Relaxed surfaces of GeS2 (P21/c)

Miller indices refer to the conventional cell with roughly a = 6.8 Å, b = 16.4 Å, c = 13.4 Å, beta = 92.5°. A slab's termination, or an adsorbate's site, needn't be the most stable one. Unless it was free, the lattice is the bulk crystal's, which may come from another functional.

A (001) slab (16 Ge and 32 S atoms), relaxed in r2SCAN:
48
Lattice="6.7858 0 0 0 16.3051 0 0 0 23.5017" pbc="T T F"
S 0.689 2.833 6.921
S 4.074 2.798 6.921
S 5.382 6.344 7.132
S 1.995 15.654 7.175
S 4.599 9.883 7.38
S 1.196 12.122 7.409
Ge 5.77 2.522 8.324
Ge 2.378 3.139 8.331
Ge 5.743 8.199 8.308
S 1.14 8.626 8.255
S 4.53 13.366 8.281
Ge 2.347 13.794 8.347
Ge 1.189 0.051 9.14
S 2.389 5.211 9.14
Ge 4.571 5.64 9.095
Ge 1.145 10.681 9.098
Ge 4.549 11.298 9.09
S 5.79 0.472 9.186
S 5.714 3.954 10.017
S 2.324 1.745 10.06
S 4.932 7.497 10.272
S 1.551 14.501 10.317
S 2.844 10.979 10.497
S 6.227 10.98 10.506
S 0.559 5.325 12.996
S 3.942 5.326 13.005
S 5.234 1.804 13.185
S 1.854 8.808 13.229
S 4.462 14.56 13.442
S 1.072 12.351 13.485
S 0.996 15.833 14.315
Ge 2.237 5.007 14.412
Ge 5.641 5.624 14.403
Ge 2.214 10.665 14.406
S 4.397 11.094 14.361
Ge 5.597 16.254 14.362
Ge 4.439 2.511 15.155
S 2.256 2.939 15.221
S 5.646 7.68 15.246
Ge 1.043 8.106 15.193
Ge 4.408 13.166 15.17
Ge 1.016 13.783 15.178
S 5.59 4.183 16.093
S 2.187 6.422 16.122
S 4.791 0.651 16.327
S 1.404 9.961 16.369
S 2.712 13.507 16.581
S 6.096 13.472 16.581
